Relaxed structures: amorphous La51Al49 oxynitride with 47% N

A learned potential made each cell by melting and quenching, and DFT then relaxed it at 0 K.

A cell of the glass, with its volume free (Al23La24N27O30), relaxed in r2SCAN+rVV10:
104
Lattice="11.5648 0 0 0 11.5648 0 0 0 11.5648" pbc="T T T"
O 8.551 1.772 0.017
N 11.239 4.835 0.279
N 6.968 11.066 0.405
La 10.114 11.532 0.815
La 2.056 11.4 0.95
N 0.289 1.526 1.13
La 1.754 4.647 1.148
N 3.779 1.973 1.181
O 10.619 7.914 1.186
La 8.166 8.88 1.281
N 6.652 3.466 1.398
Al 4.799 3.561 1.415
La 4.684 6.669 1.471
Al 8.06 2.373 1.626
Al 0.725 8.466 1.62
N 5.718 8.773 1.592
N 2.149 7.175 1.667
La 9.49 5.459 1.809
La 5.529 0.303 2.158
N 9.522 3.115 2.433
N 0.689 10.051 2.514
Al 11.225 2.422 2.669
O 7.736 1.113 2.899
N 4.1 4.482 2.919
O 8.18 7.308 2.929
O 3.388 11.287 3.115
N 0.821 3.775 3.349
N 9.312 10.271 3.275
La 2.69 2.165 3.439
Al 11.031 10.789 3.702
O 11.468 1.026 3.934
La 6.254 8.556 3.945
O 5.202 2.062 4.089
O 10.113 5.618 4.122
Al 8.151 11.426 4.159
Al 5.052 3.823 4.417
La 2.28 9.576 4.38
La 8.154 3.03 4.471
La 9.9 7.905 4.515
La 2.783 5.76 4.554
Al 11.349 4.489 4.723
O 1.258 7.588 4.816
N 6.514 10.771 4.841
O 6.57 4.605 4.916
N 4.522 7.475 5.17
N 0.107 10.355 5.386
O 8.824 0.864 5.497
Al 0.548 0.578 5.638
O 2.253 1.07 5.565
O 10.25 3.316 5.628
La 4.642 0.511 5.776
O 7.838 8.058 5.762
N 3.886 3.906 5.866
N 0.802 5.155 6.136
Al 0.963 6.967 6.497
La 6.445 6.287 6.601
Al 9.776 1.81 6.687
O 3.634 9.999 6.699
Al 4.003 8.248 6.753
N 10.944 7.736 6.855
Al 11.104 9.629 6.962
La 7.244 9.893 7.109
N 11.441 1.281 7.192
La 1.659 3.192 7.202
O 5.694 1.927 7.36
O 2.494 7.464 7.421
Al 4.751 3.495 7.462
La 9.838 4.773 7.6
N 8.62 2.728 7.78
O 5.343 8.114 7.937
N 9.466 9.697 7.901
O 5.765 4.78 8.241
Al 9.786 7.907 8.214
O 0.612 10.238 8.21
Al 7.196 1.716 8.332
O 8.335 6.822 8.323
Al 0.294 0.362 8.749
N 3.378 3.465 8.711
O 0.027 4.357 9.011
N 7.592 11.531 9.035
La 2.585 9.823 9.096
La 3.735 5.769 9.326
O 1.914 0.666 9.418
Al 9.309 10.785 9.374
N 10.463 7.138 9.831
N 10.549 0.427 10.011
O 6.331 2.058 9.967
O 8.929 4.719 10.036
Al 8.736 6.465 10.059
Al 0.015 5.681 10.25
La 3.845 1.817 10.274
O 1.681 6.22 10.45
La 10.533 2.819 10.631
Al 7.313 0.74 10.728
La 6.72 4.264 10.699
O 3.823 7.845 10.765
La 5.672 9.427 10.815
O 9.506 9.612 10.817
O 3.923 10.884 10.764
Al 10.884 8.486 11.005
O 7.623 6.853 11.331
N 1.071 9.065 11.286
Al 2.207 7.618 11.415
N 4.42 4.781 11.489

A cell of the glass, with its volume free (Al23La23N26O30), relaxed in r2SCAN+rVV10:
102
Lattice="11.469 0 0 0 11.469 0 0 0 11.469" pbc="T T T"
Al 8.364 8.266 0.011
Al 2.132 8.253 0.21
N 8.897 0.919 0.452
La 2.109 2.611 0.729
N 7.345 9.595 0.792
La 4.7 9.851 0.75
N 0.752 0.56 0.899
O 8.489 4.486 0.854
La 10.442 10.487 0.858
La 11.466 6.266 1.169
O 0.723 8.649 1.248
Al 7.605 11.389 1.303
O 3.436 7.897 1.408
Al 7.892 6.078 1.453
O 9.141 7.413 1.517
La 10.101 2.6 1.657
O 4.295 3.088 1.701
La 4.018 5.637 1.711
N 6.116 0.829 1.793
O 1.775 4.81 2.011
Al 4.657 1.57 2.586
Al 1.223 0.522 2.69
N 3.152 0.484 2.79
O 10.706 4.784 2.934
O 8.57 10.792 2.893
N 6.895 6.145 3.023
Al 1.026 8.97 3.004
N 0.765 2.296 3.198
La 7.387 8.661 3.193
N 0.053 10.564 3.275
Al 0.849 4.128 3.42
O 0.581 7.289 3.441
O 8.845 2.269 3.576
O 4.203 5.656 3.94
Al 3.684 10.585 4.049
La 7.283 3.825 4.148
Al 9.881 10.51 4.069
O 5.217 2.178 4.218
N 2.394 9.278 4.188
N 5.534 10.069 4.196
La 6.942 0.557 4.367
Al 5.754 6.194 4.564
O 9.491 8.787 4.639
La 10.487 6.315 4.87
La 2.709 7.121 4.9
La 2.811 2.35 5.066
N 1.193 4.461 5.199
La 10.371 2.378 5.429
O 3.243 0.08 5.473
O 9.093 4.453 5.596
N 9.81 11.454 5.594
N 5.368 7.562 5.721
La 0.789 10.415 5.923
N 6.145 4.918 5.974
Al 5.724 9.341 5.964
O 0.908 1.354 6.176
O 7.597 9.794 6.441
Al 9.22 8.879 6.454
N 7.504 1.562 6.575
O 0.683 6.84 6.561
Al 1.547 5.269 6.809
Al 8.509 0.032 6.868
O 9.145 7.15 6.871
Al 5.053 6.181 6.971
Al 3.666 11.43 7.152
N 3.253 5.9 7.253
N 4.9 10.125 7.421
La 8.019 5.3 7.505
La 5.904 2.751 7.587
N 10.685 9.281 7.565
N 3.614 1.755 7.704
O 2.157 10.708 7.844
La 1.066 1.418 8.391
O 0.926 4.726 8.404
O 10.569 2.775 8.473
O 5.864 6.308 8.525
N 8.77 11.203 8.64
La 11.204 7.276 8.697
La 3.337 8.778 8.812
Al 10.155 10.142 9.084
La 6.533 10.366 9.13
Al 3.967 1.593 9.529
N 7.451 3.78 9.544
Al 11.122 4.125 9.473
La 3.112 5.258 9.58
La 8.833 1.745 9.68
O 9.887 5.393 9.727
N 5.706 1.071 9.818
O 11.463 11.03 9.935
Al 5.894 6.896 10.225
N 5.219 8.611 10.168
O 2.467 1.033 10.277
O 3.831 3.167 10.366
O 9.661 8.886 10.372
N 1.561 6.901 10.548
Al 8.312 5.022 10.573
N 2.683 9.787 10.878
Al 1.531 11.16 10.926
O 0.169 3.626 11.075
O 4.914 5.673 11.07
N 7.539 6.658 11.066
La 6.029 2.764 11.461

A cell of the glass, with its volume free (Al22La24N26O30), relaxed in r2SCAN+rVV10:
102
Lattice="11.5478 0 0 0 11.5478 0 0 0 11.5478" pbc="T T T"
O 11.116 3.601 0.045
O 7.685 3.397 0.074
O 2.399 4.134 0.126
La 3.64 2 0.262
N 0.422 6.425 0.291
Al 10.126 6.594 0.3
N 9.148 8.301 0.381
La 11.542 1.244 0.635
O 10.988 10.405 0.847
O 5.112 5.482 1.567
O 3.868 7.885 1.591
La 2.501 5.864 1.706
O 9.183 5.889 1.725
Al 5.971 9.683 1.694
O 7.2 11.01 1.743
La 1.54 9.777 1.935
Al 8.494 7.535 1.962
La 9.015 3.355 2.181
N 4.642 1.911 2.284
N 6.794 8.042 2.263
O 9.793 1.124 2.383
Al 5.287 7.044 2.428
N 1.409 0.436 2.496
La 9.291 10.332 2.628
O 4.728 10.312 2.825
O 2.571 4.42 3.386
O 9.399 7.991 3.405
La 5.08 3.978 3.515
La 6.359 0.754 3.687
O 7.334 3.024 3.754
La 10.828 5.988 3.914
La 3.118 0.976 4.056
N 10.334 3.606 4.055
N 1.449 8.164 4.075
N 5.112 6.703 4.181
La 11.282 1.508 4.472
La 3.971 9.041 4.668
O 10.721 10.441 4.651
N 7.727 10.363 4.788
La 7.504 7.532 4.978
O 4.916 2.173 5.081
Al 2.206 4.324 5.122
Al 0.617 9.486 5.061
O 1.721 2.596 5.396
O 2.062 10.575 5.412
O 9.198 5.896 5.486
N 0.995 5.597 5.729
Al 9.251 10.725 5.713
O 4.96 11.171 5.659
Al 4.557 6.212 5.843
O 9.342 0.954 5.91
La 8.616 3.312 5.882
Al 1.682 7.308 5.894
N 3.864 4.54 5.963
O 5.866 8.706 6.137
Al 6.444 10.348 6.098
Al 4.798 3.076 6.56
N 3.361 7.361 6.697
N 0.66 8.724 6.797
O 5.983 6.211 6.94
Al 1.7 10.35 7.207
N 9.344 9.859 7.331
N 6.511 3.197 7.379
La 10.936 5.335 7.388
N 0.689 0.297 7.557
La 1.365 2.397 7.797
N 10.449 2.989 7.785
O 6.582 10.545 7.881
Al 6.663 4.96 7.951
Al 10.817 8.988 7.981
N 3.85 2.621 8.131
O 8.37 5.333 8.192
La 4.535 0.264 8.313
La 5.006 8.244 8.306
La 10.097 0.526 8.365
La 3.341 5.142 8.528
O 10.337 7.381 8.61
Al 7.998 9.694 8.57
N 2.92 10.103 8.582
Al 5.523 2.935 9.049
Al 8.739 6.813 9.106
N 1.068 5.077 9.206
N 7.399 8.015 9.249
N 5.598 4.751 9.491
N 11.519 9.704 9.673
La 1.28 7.591 9.814
La 9.46 3.591 9.912
Al 1.732 10.583 9.968
N 5.506 1.494 10.195
O 3.674 7.277 10.21
N 8.516 10.38 10.227
O 9.663 1.401 10.58
O 9.115 5.895 10.584
O 1.802 0.668 10.653
Al 7.499 8.919 10.915
Al 0.829 4.703 11.011
Al 10.132 9.711 10.975
La 7.415 0.814 11.31
O 2.466 9.472 11.303
La 6.649 5.414 11.37
Al 4.036 8.544 11.446
N 5.718 9.303 11.411

A cell of the glass, with its volume free (Al23La24N27O30), relaxed in r2SCAN+rVV10:
104
Lattice="11.6236 0 0 0 11.6236 0 0 0 11.6236" pbc="T T T"
O 1.055 1.203 0.03
Al 3.752 3.695 0.117
N 8.552 5.62 0.137
La 4.997 10.84 0.116
N 2.564 10.392 0.159
Al 9.8 9.63 0.253
Al 0.593 4.381 0.743
La 6.3 5.519 0.768
O 11.066 10.834 0.787
La 8.772 0.864 0.868
N 2.213 7.591 0.978
O 5.175 3.485 1.126
Al 3.11 6.027 1.088
N 11.292 5.868 1.169
Al 0.379 7.555 1.216
Al 6.104 2.002 1.327
N 2.372 4.294 1.303
N 11.104 2.956 1.482
N 8.561 10.029 1.595
O 4.952 9.233 2.001
N 7.611 2.731 2.091
La 9.384 4.441 2.129
O 5.527 0.498 2.233
O 4.447 6.202 2.305
La 1.355 1.85 2.488
La 2.466 9.685 2.542
O 0.216 8.414 2.837
Al 4.883 7.765 2.99
O 3.621 2.09 3.105
La 6.941 10.17 3.135
La 10.473 10.441 3.255
O 1.024 11.285 3.409
O 8.864 0.68 3.644
Al 4.718 0.882 3.828
Al 7.6 2.052 3.773
N 6.524 7.699 3.77
La 3.772 4.255 3.9
N 9.394 5.991 4.028
O 3.599 8.172 4.183
Al 8.193 7.298 4.367
La 11.468 6.812 4.484
N 3.827 11.074 4.542
O 0.369 2.086 4.701
O 8.966 8.894 4.661
N 6.258 1.249 4.815
O 1.82 5.483 4.788
N 8.089 3.318 5.103
Al 3.955 9.491 5.373
O 2.969 2.685 5.533
Al 8.786 4.971 5.495
Al 5.93 7.321 5.509
O 4.818 5.908 5.614
La 1.814 0.243 5.671
La 9.93 1.629 5.681
O 7.537 6.433 5.948
O 10.61 10.792 5.932
Al 6.905 2.357 6.237
La 0.94 3.822 6.331
Al 9.628 9.341 6.262
N 5.306 8.8 6.437
La 2.878 6.965 6.497
O 2.497 9.429 6.461
N 10.182 4.806 6.669
La 6.516 11.062 6.694
O 10.53 7.899 6.757
Al 3.719 2.587 7.122
N 5.497 2.96 7.254
N 8.058 1.324 7.418
O 8.456 9.792 7.486
O 3.208 0.865 7.618
O 0.795 6.262 7.634
Al 10.596 6.306 7.625
O 11.342 1.967 7.694
La 5.953 5.183 7.71
N 2.54 3.714 8.064
O 4.047 6.448 8.434
La 3.523 10.06 8.586
La 9.894 0.033 8.693
La 9.93 3.56 8.9
N 5.713 11.008 8.911
O 7.679 4.157 9.206
La 11.548 8.684 9.217
La 1.837 1.771 9.39
La 6.21 1.795 9.388
N 9.906 6.249 9.377
La 7.116 9.035 9.428
N 0.552 10.921 9.479
La 1.977 5.403 9.556
O 2.041 8.131 9.674
N 6.6 6.679 9.755
Al 8.142 5.744 9.947
Al 4.792 6.916 10.004
O 9.097 10.095 10.304
O 9.942 1.649 10.517
N 0.387 3.763 10.512
N 4.611 8.681 10.507
O 3.817 2.388 10.583
N 4.107 5.555 11.154
Al 2.848 8.619 11.21
Al 10.18 6.443 11.341
Al 0.889 11.082 11.322
Al 11.313 2.305 11.423
N 6.689 1.023 11.503
N 10.85 8.184 11.509

A cell of the glass, with its volume free (Al23La24N27O30), relaxed in r2SCAN+rVV10:
104
Lattice="11.5567 0 0 0 11.5567 0 0 0 11.5567" pbc="T T T"
O 0.287 9.497 0.202
N 10.645 1.016 0.432
Al 0.974 1.044 0.605
Al 7.878 9.177 0.645
O 1.313 2.839 0.712
N 8.12 2.129 0.77
La 3.055 4.498 0.817
O 6.218 8.646 0.805
O 5.233 3.396 1.199
Al 9.133 6.202 1.166
Al 7.017 3.44 1.474
O 8.824 7.96 1.541
Al 9.131 0.711 1.56
Al 3.281 8.026 1.62
N 7.701 5.208 1.715
N 10.822 5.781 1.721
N 8.227 10.647 1.685
Al 0.717 9.834 1.925
La 10.993 3.31 2.146
La 5.498 11.052 2.118
N 1.394 11.554 2.063
N 3.973 6.374 2.174
N 1.725 8.4 2.538
O 4.386 9.15 2.798
Al 9.073 9.376 2.882
Al 4.847 3.013 2.959
N 4.189 1.335 3.139
O 9.72 1.308 3.11
La 6.1 7.455 3.118
N 10.836 9.635 3.134
Al 2.369 0.966 3.254
N 6.667 3.368 3.422
Al 8.049 4.669 3.451
La 11.485 7.204 3.623
O 1.126 2.286 3.671
Al 3.378 5.91 3.915
O 9.524 3.949 4.066
N 3.812 4.094 4.077
N 8.016 8.675 4.208
La 11.26 0.069 4.357
O 6.087 11.462 4.455
La 7.887 1.661 4.573
O 7.583 5.863 4.662
La 2.813 9.113 4.682
Al 4.437 0.605 4.89
N 1.794 6.208 4.903
N 2.62 11.463 4.856
O 4.695 6.746 4.953
La 5.678 4.482 5.427
Al 8.405 7.305 5.35
La 1.721 3.665 5.472
O 9.159 0.054 5.585
O 10.029 6.807 5.823
La 7.359 10.069 6.132
O 11.527 1.764 6.424
La 9.862 4.476 6.389
O 0.715 9.451 6.384
N 4.643 1.142 6.628
O 4.931 9.618 6.637
N 8.044 2.853 6.771
O 7.404 7.728 6.751
La 1.878 0.429 7.139
La 1.017 6.928 7.315
O 0.384 4.685 7.413
La 5.021 7.263 7.394
O 2.516 2.776 7.513
La 9.664 1.053 7.607
Al 4.867 11.145 7.632
N 5.339 4.143 7.737
Al 11.057 9.594 7.686
O 9.308 9.883 7.692
Al 4.261 2.523 7.768
Al 7.215 3.894 8.058
O 8.488 5.248 8.248
N 3.007 7.563 8.482
O 0.018 11.12 8.52
O 6.371 11.064 8.583
La 8.675 7.733 8.755
N 3.517 10.989 8.876
N 11.242 8.254 8.989
O 6.302 7.497 9.392
La 0.979 3.571 9.501
N 4.411 2.282 9.633
Al 5.149 3.989 9.635
O 8.89 0.943 9.818
La 1.9 9.542 9.851
N 7.031 3.872 9.976
Al 8.782 4.651 9.966
N 10.219 3.557 10.104
Al 3.105 6.657 10.114
Al 3.59 0.731 10.229
La 5.339 9.464 10.189
La 6.646 1.329 10.334
N 4.364 5.342 10.504
N 1.599 5.577 10.508
O 8.217 9.335 10.522
La 10.198 10.583 10.495
O 1.894 0.67 10.696
O 8.946 6.2 10.889
Al 9.553 2.131 10.993
La 0.083 7.04 11.323
N 3.328 8.165 11.3
O 4.871 0.029 11.381
La 6.17 6.271 11.419

A cell of the glass, with its volume free (Al23La23N26O30), relaxed in r2SCAN+rVV10:
102
Lattice="11.5305 0 0 0 11.5305 0 0 0 11.5305" pbc="T T T"
La 3.674 4.666 0.119
O 10.81 1.515 0.307
Al 3.639 1.306 0.526
N 7.536 1.489 0.55
O 11.238 7.325 0.532
Al 10.565 9.004 0.529
N 7.974 6.604 0.565
N 6.05 8.772 0.609
N 0.383 10.213 0.623
Al 0.608 0.488 1.055
La 9.426 3.326 1.125
N 6.05 4.341 1.12
Al 4.534 9.757 1.101
N 4.881 0.047 1.2
O 3.198 2.681 1.636
La 1.843 8.106 1.81
O 3.541 6.286 1.963
La 5.894 6.878 2.127
O 9.633 9.192 2.051
La 7.957 0.122 2.552
La 9.501 6.696 2.568
N 0.768 1.05 2.808
La 5.469 2.884 2.776
N 3.947 9.628 2.947
N 9.09 2.055 3.071
Al 2.202 2.219 3.109
O 10.353 4.616 3.128
Al 4.613 11.443 3.09
O 6.137 0.769 3.614
Al 10.384 9.548 3.598
Al 10.685 1.322 3.653
N 0.975 6.589 3.808
O 0.605 9.249 3.786
N 3.476 1.108 3.971
O 7.717 6.024 3.984
O 9.996 11.184 4
N 1.726 3.722 4.059
Al 0.297 4.899 4.069
La 3.185 5.638 4.252
Al 4.706 8.864 4.449
N 5.205 7.111 4.477
N 9.814 8.201 4.699
La 1.918 10.964 4.684
N 5.503 4.084 4.781
Al 0.106 7.77 4.912
Al 6.288 5.692 5.015
La 9.016 3.617 5.148
N 6.077 9.903 5.196
O 10.847 1.861 5.348
La 7.595 8.213 5.706
La 5.416 1.787 5.814
O 11.202 4.868 5.8
O 3.496 9.27 5.823
O 7.957 1.688 6.254
La 1.306 2.896 6.322
La 9.556 0.033 6.384
O 0.539 7.855 6.618
Al 4.938 10.166 6.596
O 6.782 6.064 6.727
O 0.487 10.783 6.651
O 3.511 3.164 6.896
O 4.222 0.149 7.028
N 9.195 4.175 7.58
Al 10.777 5.123 7.575
La 2.292 8.491 7.637
O 8.378 9.604 7.593
La 4.953 4.79 7.847
O 3.014 6.265 7.886
O 5.884 2.69 8.018
O 5.405 9.293 8.035
O 0.707 4.344 8.218
O 1.547 1.395 8.266
Al 0.534 11.506 8.256
La 8.079 2.336 8.574
La 10.396 8.75 8.615
N 10.357 0.577 8.703
Al 7.011 9.756 8.783
La 3.851 1.595 8.856
Al 2.032 5.25 8.948
La 8.158 5.85 8.86
N 10.537 6.481 8.977
O 1.194 10.105 9.233
O 2.876 3.83 9.609
O 7.159 8.142 9.582
N 6.901 11.258 9.809
La 0.517 2.58 10.103
La 4.778 8.036 10.094
N 5.323 5.793 10.257
N 7.694 3.992 10.366
O 1.643 6.197 10.369
Al 11.4 6.113 10.694
La 9.229 11.525 10.707
N 9.316 9.182 10.756
N 4.968 2.054 10.954
Al 1.816 10.392 10.962
O 11.112 4.445 11.234
Al 6.095 0.497 11.288
N 2.056 0.747 11.291
Al 6.826 5.369 11.327
Al 7.718 8.287 11.307
Al 6.531 2.947 11.403
N 3.159 9.229 11.477
